Relaxed point defects in Ti3Sn2O10 (Cmm2)

Each is one defect in a periodic cell, named by the atoms that it adds and removes. Nearby atoms may have rearranged, and its site needn't be the most stable one. Unless it was free, the lattice is the bulk crystal's, which may come from another functional.

F in place of one O atom (FO79Sn16Ti24, charge +1), loosely relaxed in r2SCAN:
120
Lattice="6.5914 -6.5968 0 -6.5914 -6.5968 0 0 0 -15.2957" pbc="T T T"
Ti 0 -0.144 -15.172
O 0.002 -11.934 -13.862
Ti 0.003 -9.915 -13.885
O -3.289 -8.607 -13.871
O 3.291 -8.607 -13.871
O 0.001 -7.891 -13.881
Ti -3.299 -6.6 -13.887
Ti 3.295 -6.601 -13.886
O 0.001 -5.312 -13.859
O -3.297 -4.581 -13.87
O 3.298 -4.581 -13.87
Ti 0.004 -3.395 -13.879
O 0.001 -1.313 -13.822
O -1.313 -9.905 -12.442
O 1.314 -9.905 -12.442
O -4.616 -6.589 -12.429
O -1.972 -6.601 -12.438
O 1.975 -6.601 -12.438
O 4.619 -6.589 -12.429
Ti -3.29 -3.299 -12.355
O -1.321 -3.306 -12.433
O 1.322 -3.306 -12.433
Ti 3.295 -3.299 -12.356
Ti -0.001 -13.135 -12.299
Ti -0.001 -6.638 -12.336
Sn 0.001 -9.887 -10.861
O -3.289 -8.657 -10.855
O 3.291 -8.657 -10.855
O 0.001 -7.838 -10.854
Sn -3.292 -6.597 -10.863
Sn 3.295 -6.597 -10.863
O 0.001 -5.364 -10.85
O -3.296 -4.536 -10.851
O 3.298 -4.536 -10.851
Sn 0.001 -3.295 -10.866
O 0.001 -11.943 -10.839
O 0.001 -1.234 -10.84
O -1.339 -9.891 -9.313
O 1.34 -9.891 -9.314
O -4.636 -6.602 -9.314
O -1.952 -6.595 -9.312
Ti 0.001 -6.563 -9.293
O 1.953 -6.594 -9.312
O 4.639 -6.602 -9.314
Ti -3.297 -3.299 -9.301
O -1.339 -3.299 -9.315
O 1.34 -3.299 -9.315
Ti 3.298 -3.3 -9.301
Ti 0.001 -0.033 -9.283
O 0.001 -11.955 -7.787
Sn 0.001 -9.896 -7.763
O -3.291 -8.655 -7.783
O 3.293 -8.655 -7.783
O 0.001 -7.838 -7.776
Sn -3.296 -6.595 -7.76
Sn 3.298 -6.595 -7.761
O 0.001 -5.364 -7.787
O -3.3 -4.536 -7.788
O 3.302 -4.536 -7.788
Sn 0.001 -3.305 -7.761
O 0.001 -1.243 -7.791
Ti 0.001 -13.169 -6.269
Ti 0.001 -6.642 -6.254
Ti -3.287 -3.296 -6.251
Ti 3.289 -3.296 -6.251
O -1.31 -9.901 -6.179
O 1.312 -9.901 -6.179
O -4.617 -6.586 -6.191
O -1.975 -6.597 -6.185
O 1.978 -6.597 -6.185
O 4.619 -6.586 -6.19
O -1.326 -3.31 -6.2
O 1.327 -3.31 -6.2
O 0.001 -1.349 -4.863
O 0.001 -11.894 -4.786
O -3.295 -8.572 -4.8
O 3.297 -8.572 -4.8
O 0.001 -7.911 -4.786
O 0.001 -5.267 -4.811
O -3.296 -4.613 -4.797
O 3.297 -4.614 -4.797
Ti 0.001 -3.326 -4.755
Ti 0.001 -9.91 -4.747
Ti -3.291 -6.592 -4.745
Ti 3.292 -6.591 -4.744
Sn 0.001 -0.106 -3.269
Sn -3.294 -9.891 -3.195
O -1.254 -9.914 -3.213
O 1.256 -9.913 -3.213
Sn 3.295 -9.891 -3.194
O -4.578 -6.579 -3.222
O -2.04 -6.587 -3.241
O 2.042 -6.588 -3.24
O 4.58 -6.578 -3.222
Sn 0.001 -6.549 -3.207
O -1.255 -3.27 -3.239
O 1.256 -3.27 -3.239
F 0.003 -11.898 -1.609
Sn 0.001 -9.779 -1.614
O -3.282 -8.629 -1.561
O 3.286 -8.629 -1.56
O 0.001 -7.79 -1.568
Sn -3.295 -6.594 -1.604
Sn 3.298 -6.594 -1.604
O 0.001 -5.312 -1.559
O -3.279 -4.558 -1.562
O 3.281 -4.558 -1.562
Sn 0.001 -3.283 -1.605
O 0.001 -1.219 -1.559
O -1.299 -9.929 -0.044
O 1.301 -9.928 -0.043
O -4.629 -6.588 -0.019
O -1.98 -6.587 -0.005
Ti -0.001 -6.588 0.001
O 1.983 -6.587 -0.005
O 4.631 -6.587 -0.019
Ti -3.289 -3.304 -0.001
O -1.309 -3.279 -0.01
O 1.311 -3.279 -0.011
Ti 3.293 -3.304 -0.001

F in place of one O atom (FO79Sn16Ti24, charge +1), relaxed in HSE06:
120
Lattice="6.5914 -6.5968 0 -6.5914 -6.5968 0 0 0 -15.2957" pbc="T T T"
Ti -3.284 -9.89 -15.29
O -1.302 -9.897 -15.291
O 1.303 -9.897 -15.29
Ti 3.284 -9.891 -15.29
F 0 -11.895 -13.872
Ti 0 -9.685 -13.884
O -3.295 -8.615 -13.866
O 3.295 -8.614 -13.866
O 0 -7.85 -13.867
Ti -3.31 -6.586 -13.884
Ti 3.286 -6.589 -13.887
O 0 -5.309 -13.869
O -3.294 -4.577 -13.865
O 3.294 -4.576 -13.865
Ti 0 -3.32 -13.892
O 0 -1.252 -13.869
O -1.306 -9.898 -12.446
O 1.308 -9.897 -12.446
O -4.628 -6.597 -12.437
O -1.979 -6.591 -12.437
O 1.981 -6.591 -12.438
O 4.631 -6.597 -12.435
Ti -3.295 -3.297 -12.351
O -1.311 -3.293 -12.434
O 1.312 -3.294 -12.434
Ti 3.296 -3.298 -12.353
Ti -0.007 -6.557 -12.307
Ti -0.009 -0.108 -12.255
Sn 0.001 -9.911 -10.875
O -3.295 -8.66 -10.851
O 3.296 -8.66 -10.851
O 0 -7.83 -10.855
Sn -3.298 -6.595 -10.868
Sn 3.3 -6.595 -10.868
O -3.296 -4.532 -10.852
O 3.297 -4.531 -10.852
Sn 0.001 -3.323 -10.864
O 0.001 -11.98 -10.849
O 0 -5.368 -10.847
O 0 -1.255 -10.844
Ti -3.294 -9.894 -9.295
O -1.331 -9.9 -9.318
O 1.333 -9.9 -9.318
Ti 3.295 -9.894 -9.294
O -4.635 -6.595 -9.313
O -1.957 -6.601 -9.315
Ti 0.001 -6.631 -9.271
O 1.959 -6.601 -9.315
O 4.637 -6.595 -9.313
O -1.332 -3.3 -9.315
O 1.334 -3.3 -9.315
Ti 0.001 -13.145 -9.237
O 0.001 -11.954 -7.783
Sn 0.001 -9.889 -7.758
O -3.295 -8.663 -7.788
O 3.296 -8.663 -7.788
O 0.001 -7.832 -7.786
Sn -3.294 -6.598 -7.757
Sn 3.296 -6.598 -7.757
O 0.001 -5.367 -7.783
O -3.295 -4.533 -7.787
O 3.295 -4.533 -7.787
Sn 0.001 -3.3 -7.758
O 0.001 -1.231 -7.781
Ti -3.289 -9.898 -6.246
O -1.315 -9.894 -6.194
O 1.316 -9.894 -6.194
Ti 3.29 -9.899 -6.245
O -4.612 -6.602 -6.19
O -1.977 -6.594 -6.189
Ti 0.001 -6.574 -6.243
O 1.979 -6.595 -6.189
O 4.613 -6.602 -6.19
O -1.311 -3.3 -6.187
O 1.312 -3.3 -6.187
Ti 0.001 -0.031 -6.226
O 0.001 -11.871 -4.82
O -3.295 -8.582 -4.802
O 3.296 -8.582 -4.802
O 0.001 -7.918 -4.812
O 0.001 -5.29 -4.795
O -3.296 -4.613 -4.801
O 3.297 -4.613 -4.802
O 0.001 -1.309 -4.796
Ti 0 -9.887 -4.744
Ti -3.292 -6.599 -4.745
Ti 3.294 -6.598 -4.746
Ti 0 -3.31 -4.749
Sn 0.001 -13.152 -3.216
Sn -3.293 -9.894 -3.19
O -1.253 -9.899 -3.235
O 1.254 -9.899 -3.235
Sn 3.294 -9.893 -3.189
O -4.559 -6.599 -3.236
O -2.037 -6.6 -3.238
Sn 0.001 -6.634 -3.201
O 2.038 -6.6 -3.238
O 4.56 -6.599 -3.237
O -1.255 -3.299 -3.235
O 1.255 -3.299 -3.235
O 0.001 -11.946 -1.556
Sn 0.001 -9.907 -1.599
O -3.295 -8.632 -1.556
O 3.296 -8.632 -1.556
O 0 -7.861 -1.551
Sn -3.298 -6.593 -1.607
Sn 3.299 -6.593 -1.607
O 0 -5.354 -1.569
O -3.296 -4.557 -1.558
O 3.297 -4.557 -1.558
Sn 0.001 -3.326 -1.614
O 0 -1.267 -1.57
Ti -0.008 -0.128 -0.09
O -4.625 -6.599 -0.005
O -1.985 -6.587 -0.003
O 1.988 -6.587 -0.002
O 4.626 -6.599 -0.005
Ti -0.011 -6.541 -0.034
O -1.301 -3.292 -0.015
O 1.302 -3.292 -0.015

F in place of one O atom (FO79Sn16Ti24, atomic moments summing to 0.9 μB), loosely relaxed in HSE06:
120
Lattice="6.5914 -6.5968 0 -6.5914 -6.5968 0 0 0 -15.2957" pbc="T T T"
Ti -3.289 -9.896 -15.289
O -1.302 -9.907 -15.287
O 1.303 -9.907 -15.287
Ti 3.29 -9.896 -15.289
O -4.586 -6.593 -15.292
O 4.584 -6.594 -15.291
Ti 0.001 -9.682 -13.88
O -3.295 -8.618 -13.86
O 3.295 -8.619 -13.86
O 0 -7.852 -13.864
Ti -3.313 -6.593 -13.89
Ti 3.289 -6.594 -13.893
O -0.001 -5.322 -13.859
O -3.292 -4.575 -13.862
O 3.292 -4.574 -13.862
Ti 0.001 -3.214 -13.889
F 0.001 -11.866 -13.774
O 0.001 -1.322 -13.736
O -1.312 -9.889 -12.437
O 1.313 -9.889 -12.437
O -4.62 -6.591 -12.429
O -1.975 -6.59 -12.428
O 1.977 -6.591 -12.429
O 4.621 -6.592 -12.428
Ti -3.287 -3.304 -12.351
O -1.321 -3.324 -12.416
O 1.322 -3.324 -12.416
Ti 3.288 -3.304 -12.353
Ti -0.007 -6.54 -12.327
Ti -0.01 -0.122 -12.278
Sn 0.001 -9.91 -10.874
Sn -3.295 -6.598 -10.867
Sn 3.295 -6.598 -10.867
Sn 0 -3.325 -10.86
O 0.001 -11.973 -10.81
O -3.299 -8.662 -10.845
O 3.3 -8.662 -10.845
O 0 -7.833 -10.846
O 0 -5.371 -10.835
O -3.303 -4.534 -10.84
O 3.303 -4.534 -10.84
O -0.001 -1.257 -10.829
Ti 0 -13.137 -9.26
Ti -3.293 -9.895 -9.298
O -1.332 -9.894 -9.313
O 1.333 -9.894 -9.313
Ti 3.293 -9.895 -9.297
O -4.631 -6.601 -9.309
O -1.959 -6.603 -9.312
Ti 0.001 -6.64 -9.285
O 1.96 -6.604 -9.312
O 4.632 -6.601 -9.309
O -1.335 -3.305 -9.312
O 1.336 -3.304 -9.312
O 0 -11.954 -7.784
Sn 0 -9.892 -7.755
O -3.296 -8.664 -7.786
O 3.297 -8.664 -7.786
O 0.001 -7.836 -7.786
Sn -3.293 -6.6 -7.756
Sn 3.294 -6.6 -7.756
O 0.001 -5.369 -7.787
O -3.297 -4.536 -7.789
O 3.298 -4.536 -7.789
Sn 0 -3.302 -7.759
O 0 -1.237 -7.778
Ti 3.3 -3.305 -6.25
O -1.318 -9.896 -6.199
O 1.319 -9.896 -6.199
O -4.61 -6.601 -6.193
O -1.975 -6.596 -6.196
Ti 0.001 -6.579 -6.248
O 1.976 -6.596 -6.196
O 4.611 -6.601 -6.193
Ti -3.301 -3.305 -6.249
O -1.314 -3.309 -6.193
O 1.315 -3.309 -6.193
Ti 0 -0.038 -6.242
O 0 -11.877 -4.828
O -3.295 -8.584 -4.809
O 3.296 -8.584 -4.809
O 0.001 -7.918 -4.817
O 0.001 -5.295 -4.799
O -3.297 -4.615 -4.807
O 3.298 -4.615 -4.807
O 0 -1.322 -4.82
Ti 0 -9.897 -4.744
Ti -3.296 -6.601 -4.744
Ti 3.297 -6.6 -4.744
Ti 0 -3.322 -4.747
O -1.258 -9.883 -3.252
O 1.258 -9.883 -3.252
O -4.538 -6.599 -3.254
O 4.539 -6.599 -3.254
O -1.26 -3.317 -3.254
O 1.26 -3.317 -3.254
Sn 0.001 -13.181 -3.221
O -2.031 -6.598 -3.239
Sn 0.001 -6.632 -3.199
O 2.033 -6.598 -3.239
Sn -3.297 -3.299 -3.195
Sn 3.297 -3.299 -3.195
O 0 -11.913 -1.637
Sn 0.001 -9.9 -1.605
O -3.292 -8.636 -1.561
O 3.292 -8.636 -1.561
O 0 -7.86 -1.557
Sn -3.292 -6.597 -1.607
Sn 3.294 -6.597 -1.607
O 0 -5.334 -1.571
O -3.295 -4.558 -1.563
O 3.296 -4.557 -1.563
Sn 0 -3.288 -1.62
O 0 -1.281 -1.647
Ti -0.007 -0.031 -0.096
O -1.978 -6.586 -0.005
O 1.977 -6.587 -0.005
Ti -0.011 -6.506 -0.021
O -1.305 -3.287 -0.01
O 1.306 -3.287 -0.01

P in place of one Sn atom (O80PSn15Ti24, charge +1), loosely relaxed in r2SCAN:
120
Lattice="6.5914 -6.5968 0 -6.5914 -6.5968 0 0 0 -15.2957" pbc="T T T"
Ti -0.006 -6.582 -15.293
O -0.005 -11.911 -13.854
O -0.005 -7.884 -13.864
Ti -3.3 -6.597 -13.881
Ti 3.287 -6.598 -13.881
O -0.005 -5.309 -13.851
Ti -0.004 -3.296 -13.884
O -0.005 -1.274 -13.858
Ti -0.007 -9.84 -13.847
O -3.28 -8.613 -13.847
O 3.267 -8.613 -13.847
O -3.322 -4.576 -13.841
O 3.308 -4.575 -13.841
Ti -0.007 -13.149 -12.403
Ti -3.28 -9.893 -12.356
O -1.304 -9.893 -12.366
O 1.291 -9.892 -12.365
Ti 3.268 -9.893 -12.356
O -4.619 -6.61 -12.417
O -1.982 -6.586 -12.423
O 1.971 -6.587 -12.424
O 4.607 -6.611 -12.417
O -1.34 -3.283 -12.414
O 1.328 -3.283 -12.412
Ti -0.005 -6.577 -12.322
Sn -3.297 -6.598 -10.85
Sn 3.286 -6.596 -10.851
O -0.005 -5.351 -10.861
Sn -0.009 -3.303 -10.862
O -0.005 -11.939 -10.828
O -3.217 -8.664 -10.793
O 3.207 -8.665 -10.791
O -0.005 -7.847 -10.813
O -3.364 -4.528 -10.801
O 3.353 -4.529 -10.802
O -0.006 -1.232 -10.829
Sn -0.009 -9.885 -10.74
Ti -0.004 -0.032 -9.368
O -4.648 -6.601 -9.302
O -1.962 -6.578 -9.305
Ti -0.004 -6.621 -9.253
O 1.952 -6.579 -9.306
O 4.639 -6.6 -9.303
Ti -3.302 -3.304 -9.276
O -1.357 -3.28 -9.307
O 1.347 -3.279 -9.306
Ti 3.285 -3.302 -9.28
O -1.166 -9.957 -8.992
O 1.164 -9.96 -8.993
O -0.002 -11.845 -7.78
O -3.304 -8.654 -7.785
O 3.294 -8.654 -7.784
O -0.004 -7.795 -7.797
Sn -3.299 -6.601 -7.759
Sn 3.288 -6.601 -7.761
O -0.005 -5.331 -7.774
O -3.27 -4.547 -7.784
O 3.259 -4.545 -7.786
Sn -0.01 -3.288 -7.752
O -0.007 -1.206 -7.782
P -0.008 -10.247 -7.746
O -1.14 -9.959 -6.538
O 1.133 -9.958 -6.545
Ti -0.004 -6.685 -6.332
Ti -3.292 -3.301 -6.288
Ti 3.277 -3.3 -6.288
O -4.621 -6.611 -6.193
O -1.977 -6.583 -6.188
O 1.968 -6.582 -6.187
O 4.61 -6.609 -6.193
O -1.342 -3.284 -6.188
O 1.332 -3.284 -6.191
Ti -0.005 -0.082 -6.207
O -0.004 -11.853 -4.826
Ti -0.006 -9.907 -4.823
O -3.21 -8.596 -4.848
O 3.199 -8.596 -4.848
O -0.005 -7.949 -4.831
Ti -3.294 -6.594 -4.756
Ti 3.284 -6.594 -4.754
O -0.005 -5.271 -4.782
O -3.371 -4.603 -4.839
O 3.358 -4.603 -4.84
O -0.006 -1.305 -4.806
Ti -0.008 -3.406 -4.722
O -1.253 -9.901 -3.299
O 1.241 -9.901 -3.296
O -4.559 -6.621 -3.251
O -2.042 -6.579 -3.251
Sn -0.004 -13.179 -3.202
Sn -3.29 -9.889 -3.212
Sn 3.274 -9.89 -3.212
Sn -0.005 -6.622 -3.212
O 2.033 -6.579 -3.25
O 4.55 -6.621 -3.25
O -1.277 -3.288 -3.245
O 1.262 -3.287 -3.244
O -0.006 -11.926 -1.572
Sn -0.007 -9.894 -1.626
O -3.28 -8.634 -1.569
O 3.269 -8.635 -1.568
O -0.007 -7.863 -1.571
Sn -3.301 -6.594 -1.609
Sn 3.29 -6.595 -1.609
O -0.006 -5.34 -1.57
O -3.316 -4.554 -1.571
O 3.304 -4.554 -1.572
Sn -0.007 -3.298 -1.602
O -0.007 -1.257 -1.563
Ti -3.281 -9.896 -0.005
O -1.314 -9.898 -0.004
O 1.301 -9.898 -0.004
Ti 3.269 -9.896 -0.004
O -4.614 -6.6 -0.008
O -1.988 -6.583 -0.006
O 1.977 -6.584 -0.007
O 4.604 -6.6 -0.008
O -1.323 -3.295 -0.001
O 1.311 -3.295 -0.002
Ti -0.006 -0.007 -0.014

P in place of one Sn atom (O80PSn15Ti24, charge -1), loosely relaxed in r2SCAN:
120
Lattice="6.5914 -6.5968 0 -6.5914 -6.5968 0 0 0 -15.2957" pbc="T T T"
Ti 0 -6.593 -15.29
O 0.006 -11.911 -13.855
Ti 0.019 -9.853 -13.871
O 3.297 -8.602 -13.88
O 0.004 -7.887 -13.871
Ti -3.289 -6.585 -13.882
Ti 3.295 -6.615 -13.882
O 0.004 -5.309 -13.855
O -3.291 -4.59 -13.874
Ti 0.006 -3.308 -13.887
O 0.005 -1.281 -13.861
O -3.284 -8.613 -13.848
O 3.302 -4.577 -13.84
O -1.316 -3.282 -12.465
Ti 0.002 -13.179 -12.387
O -1.309 -9.895 -12.397
O 1.321 -9.895 -12.434
O -4.61 -6.607 -12.42
O -1.973 -6.611 -12.438
O 1.977 -6.599 -12.429
O 4.616 -6.594 -12.436
O 1.325 -3.282 -12.412
Ti 3.299 -3.301 -12.363
Ti 0 -6.58 -12.313
Ti -3.296 -3.299 -12.34
O -0.031 -11.947 -10.858
O 3.327 -8.645 -10.885
Sn -3.283 -6.601 -10.857
Sn 3.299 -6.594 -10.862
O -0.001 -5.352 -10.873
O -3.236 -4.553 -10.898
Sn -0.039 -3.303 -10.867
Sn 0 -9.89 -10.827
O -3.247 -8.662 -10.805
O -0.035 -7.849 -10.836
O 3.316 -4.534 -10.827
O -0.004 -1.234 -10.842
O 1.432 -9.951 -9.457
Ti 6.578 -6.606 -9.35
Ti 3.211 -9.901 -9.301
O -4.654 -6.564 -9.314
O -1.97 -6.592 -9.297
O 1.952 -6.61 -9.322
O 4.627 -6.595 -9.303
O -1.344 -3.28 -9.326
O 1.32 -3.284 -9.316
Ti 3.209 -3.305 -9.283
Ti -0.009 -6.635 -9.232
O -1.281 -10.02 -9.102
O -0.119 -11.841 -7.794
P -0.333 -10.231 -7.768
O -3.32 -8.653 -7.793
O 3.276 -8.653 -7.77
O -0.011 -7.79 -7.79
Sn -3.317 -6.592 -7.755
Sn 3.27 -6.607 -7.758
O 0.007 -5.318 -7.778
O 3.232 -4.551 -7.792
O -3.298 -4.542 -7.767
Sn -0.062 -3.276 -7.76
O 0.016 -1.201 -7.786
O -1.249 -10.009 -6.459
Ti 3.207 -9.891 -6.273
Ti -0.009 -6.675 -6.328
Ti 3.191 -3.304 -6.252
O -4.632 -6.571 -6.188
O -1.987 -6.594 -6.199
O 1.965 -6.603 -6.176
O 4.602 -6.593 -6.202
O -1.328 -3.283 -6.163
O 1.3 -3.285 -6.199
Ti -0.016 -0.043 -6.196
O 1.365 -9.928 -6.048
O -0.034 -11.878 -4.794
Ti 0.034 -9.894 -4.802
O -3.242 -8.591 -4.846
O 3.315 -8.563 -4.781
O -0.042 -7.923 -4.804
O -0.009 -5.274 -4.772
O -3.256 -4.628 -4.769
O 3.317 -4.608 -4.824
O -0.015 -1.307 -4.802
Ti -3.278 -6.558 -4.748
Ti 3.296 -6.615 -4.746
Ti -0.065 -3.391 -4.738
Sn -0.002 -13.19 -3.188
Sn -3.283 -9.886 -3.203
O -1.269 -9.898 -3.226
O 1.255 -9.896 -3.236
Sn 3.286 -9.884 -3.192
O -4.558 -6.616 -3.243
O -2.041 -6.613 -3.229
Sn -0.002 -6.612 -3.202
O 2.034 -6.589 -3.238
O 4.555 -6.585 -3.227
O -1.261 -3.283 -3.215
O 1.276 -3.276 -3.246
O 0.011 -11.936 -1.551
Sn -0.012 -9.894 -1.618
O 3.293 -8.628 -1.553
O 0.007 -7.852 -1.551
Sn -3.303 -6.596 -1.606
Sn 3.292 -6.59 -1.605
O 0.004 -5.338 -1.564
O -3.294 -4.559 -1.56
O 3.288 -4.554 -1.555
Sn 0.033 -3.299 -1.608
O 0.004 -1.261 -1.553
O -3.294 -8.632 -1.549
Ti 0.001 -13.188 -0.004
Ti -3.277 -9.895 -0.001
O -1.311 -9.902 -0.001
O 1.312 -9.9 -0.011
O -4.607 -6.601 -0.004
O -1.981 -6.597 -0.009
O 1.984 -6.583 -0.005
O 4.611 -6.585 -0.008
Ti -3.291 -3.3 0
O -1.301 -3.299 -0.016
O 1.329 -3.297 -0.001

P in place of one Sn atom (O80PSn15Ti24, atomic moments summing to 0.7 μB), loosely relaxed in r2SCAN:
120
Lattice="6.5914 -6.5968 0 -6.5914 -6.5968 0 0 0 -15.2957" pbc="T T T"
O 1.318 -9.866 -15.289
Ti 0.001 -6.576 -15.285
Ti -0.007 -9.845 -13.876
O -3.3 -8.619 -13.855
O 3.301 -8.618 -13.858
Ti -3.299 -6.599 -13.879
Ti 3.293 -6.597 -13.892
O 0.001 -5.325 -13.875
O -3.29 -4.587 -13.875
O 3.29 -4.589 -13.875
Ti -0.003 -3.153 -13.887
O -0.003 -11.896 -13.85
O -0.002 -7.883 -13.843
O 0 -1.283 -13.831
O -1.322 -9.894 -12.425
O 1.32 -9.895 -12.427
O -4.616 -6.59 -12.43
O -1.979 -6.596 -12.432
Ti 0.001 -6.574 -12.376
O 1.981 -6.598 -12.435
O 4.609 -6.592 -12.429
Ti -3.295 -3.3 -12.36
O -1.32 -3.305 -12.435
O 1.318 -3.305 -12.435
Ti 3.29 -3.3 -12.359
Ti -0.007 -13.175 -12.339
Sn 0.002 -9.895 -10.853
Sn -3.297 -6.597 -10.863
Sn 3.293 -6.597 -10.856
Sn -0.001 -3.297 -10.864
O -0.005 -11.953 -10.847
O -3.302 -8.659 -10.847
O 3.296 -8.659 -10.846
O 0.003 -7.83 -10.845
O 0.002 -5.352 -10.849
O -3.294 -4.538 -10.846
O 3.289 -4.539 -10.846
O -0.005 -1.242 -10.841
O -1.346 -9.899 -9.309
O 1.342 -9.896 -9.305
O -4.643 -6.592 -9.324
O -1.959 -6.597 -9.316
Ti 0.001 -6.579 -9.321
O 1.958 -6.597 -9.3
O 4.632 -6.592 -9.305
Ti -3.293 -3.305 -9.305
O -1.341 -3.302 -9.311
O 1.335 -3.306 -9.308
Ti 3.289 -3.299 -9.304
Ti -0.008 -0.041 -9.276
O 0.005 -11.955 -7.772
Sn -0.008 -9.902 -7.76
O -3.308 -8.654 -7.79
O 3.308 -8.659 -7.783
O -0.006 -7.842 -7.8
Sn -3.316 -6.596 -7.78
O -0.01 -5.356 -7.779
O -3.291 -4.541 -7.774
O 3.29 -4.536 -7.771
O 0.003 -1.245 -7.799
Sn 3.311 -6.595 -7.738
Sn -0.008 -3.295 -7.747
Ti -3.286 -9.889 -6.25
Ti 3.264 -9.87 -6.251
Ti 0.112 -6.675 -6.288
Ti 0.019 -13.106 -6.207
O -1.334 -9.86 -6.203
O 1.324 -9.847 -6.208
O -4.619 -6.635 -6.187
O -1.986 -6.608 -6.207
O 1.975 -6.608 -6.202
O 4.641 -6.638 -6.18
O 1.301 -3.267 -6.158
O -1.307 -3.253 -6.15
O 0.029 -11.808 -4.946
O -3.306 -8.58 -4.778
O 3.294 -8.598 -4.795
O -0.025 -7.907 -4.816
Ti -3.2 -6.606 -4.82
O -0.024 -5.313 -4.783
O -3.325 -4.646 -4.796
O 3.308 -4.623 -4.817
Ti -0.01 -9.954 -4.728
Ti 3.428 -6.604 -4.654
Ti -0.005 -3.461 -4.74
O 0.081 -1.226 -4.497
O -1.26 -9.907 -3.234
O 1.254 -9.893 -3.239
O -4.714 -6.683 -3.197
Sn -0.003 -6.661 -3.191
O -2.088 -6.598 -3.233
O 2.02 -6.597 -3.227
O 4.558 -6.625 -3.24
O -1.269 -3.354 -3.236
O 1.268 -3.375 -3.237
Sn -3.304 -3.32 -3.2
Sn 3.301 -3.332 -3.199
P 0.326 -0.413 -3.188
O 0.078 -1.235 -1.862
Sn 0.002 -9.907 -1.604
O 3.292 -8.656 -1.569
O -3.307 -8.642 -1.58
O -0.025 -7.882 -1.553
Sn -3.308 -6.615 -1.586
Sn 3.316 -6.613 -1.621
O -0.024 -5.382 -1.564
O -3.332 -4.587 -1.564
Sn 0 -3.36 -1.629
O 3.309 -4.569 -1.546
O 0.036 -11.902 -1.427
O -1.302 -3.247 -0.053
Ti -0.006 -13.041 -0.042
O -1.321 -9.877 0.001
Ti 3.285 -9.887 -0.004
O -4.621 -6.644 -0.007
O -1.988 -6.61 0
O 1.992 -6.612 -0.015
O 4.626 -6.642 -0.021
O 1.299 -3.257 -0.046
Ti 3.296 -3.299 -0.004

P in place of one Sn atom (O80PSn15Ti24, charge +1), loosely relaxed in HSE06:
120
Lattice="6.5914 -6.5968 0 -6.5914 -6.5968 0 0 0 -15.2957" pbc="T T T"
Ti -0.006 -6.573 -15.29
O -0.005 -11.918 -13.854
O -0.005 -7.877 -13.866
Ti -3.299 -6.598 -13.882
Ti 3.286 -6.599 -13.883
O -0.005 -5.317 -13.856
Ti -0.004 -3.294 -13.89
O -0.005 -1.261 -13.861
Ti -0.006 -9.819 -13.844
O -3.279 -8.621 -13.849
O 3.268 -8.621 -13.849
O -3.32 -4.566 -13.844
O 3.309 -4.566 -13.844
Ti -0.006 -13.138 -12.41
Ti -3.275 -9.894 -12.354
O -1.297 -9.891 -12.363
O 1.287 -9.891 -12.363
Ti 3.264 -9.894 -12.353
O -4.613 -6.606 -12.422
O -1.985 -6.588 -12.427
O 1.975 -6.589 -12.428
O 4.603 -6.607 -12.422
O -1.337 -3.283 -12.423
O 1.325 -3.283 -12.421
Ti -0.006 -6.571 -12.313
Sn -3.297 -6.599 -10.854
Sn 3.286 -6.598 -10.855
O -0.005 -5.351 -10.869
Sn -0.007 -3.303 -10.878
O -0.005 -11.947 -10.825
O -3.23 -8.67 -10.791
O 3.218 -8.671 -10.791
O -0.005 -7.84 -10.811
O -3.354 -4.524 -10.801
O 3.343 -4.524 -10.801
O -0.005 -1.23 -10.829
Sn -0.006 -9.886 -10.726
Ti -0.004 -0.045 -9.379
O -4.643 -6.602 -9.306
O -1.968 -6.583 -9.305
O 1.959 -6.583 -9.306
O 4.633 -6.603 -9.306
Ti -3.283 -3.306 -9.274
O -1.349 -3.279 -9.313
O 1.337 -3.28 -9.311
Ti 3.267 -3.305 -9.276
Ti -0.004 -6.619 -9.244
O -1.159 -9.965 -8.985
O 1.154 -9.967 -8.985
O -0.005 -11.865 -7.783
O -3.317 -8.661 -7.785
O 3.304 -8.661 -7.784
O -0.005 -7.761 -7.793
Sn -3.304 -6.602 -7.755
Sn 3.291 -6.602 -7.756
O -0.006 -5.322 -7.78
O -3.261 -4.542 -7.785
O 3.248 -4.541 -7.786
O -0.006 -1.206 -7.779
P -0.008 -10.279 -7.746
Sn -0.01 -3.282 -7.749
O -1.132 -9.972 -6.542
O 1.123 -9.972 -6.547
Ti -0.005 -6.682 -6.34
Ti -3.265 -3.303 -6.287
Ti 3.247 -3.303 -6.287
O -4.615 -6.607 -6.189
O -1.982 -6.584 -6.187
O 1.972 -6.583 -6.186
O 4.604 -6.607 -6.189
O -1.337 -3.287 -6.186
O 1.323 -3.287 -6.188
Ti -0.005 -0.088 -6.199
O -0.006 -11.857 -4.822
Ti -0.009 -9.91 -4.84
O -3.225 -8.601 -4.847
O 3.213 -8.601 -4.847
O -0.006 -7.941 -4.834
Ti -3.292 -6.594 -4.76
Ti 3.281 -6.594 -4.758
O -0.005 -5.267 -4.769
O -3.354 -4.599 -4.836
O 3.343 -4.598 -4.837
O -0.005 -1.293 -4.806
Ti -0.009 -3.422 -4.708
O -1.25 -9.899 -3.303
O 1.237 -9.899 -3.303
O -4.556 -6.612 -3.25
O -2.044 -6.588 -3.251
O 2.034 -6.587 -3.25
O 4.547 -6.611 -3.25
Sn -0.005 -13.172 -3.198
Sn -3.285 -9.889 -3.212
Sn 3.271 -9.89 -3.211
Sn -0.005 -6.631 -3.209
O -1.274 -3.287 -3.241
O 1.26 -3.287 -3.241
O -0.005 -11.924 -1.569
Sn -0.005 -9.893 -1.632
O -3.283 -8.635 -1.568
O 3.272 -8.636 -1.568
O -0.005 -7.864 -1.569
Sn -3.302 -6.593 -1.614
Sn 3.292 -6.593 -1.614
O -0.005 -5.344 -1.57
O -3.315 -4.551 -1.57
O 3.303 -4.551 -1.57
Sn -0.005 -3.298 -1.603
O -0.005 -1.253 -1.563
Ti -3.273 -9.895 0
O -1.306 -9.894 -0.001
O 1.296 -9.894 -0.001
Ti 3.264 -9.895 -0.001
O -4.608 -6.598 -0.005
O -1.993 -6.586 -0.005
O 1.983 -6.585 -0.005
O 4.598 -6.598 -0.005
O -1.315 -3.294 0.001
O 1.305 -3.294 0.001
Ti -0.006 -0.007 -0.011
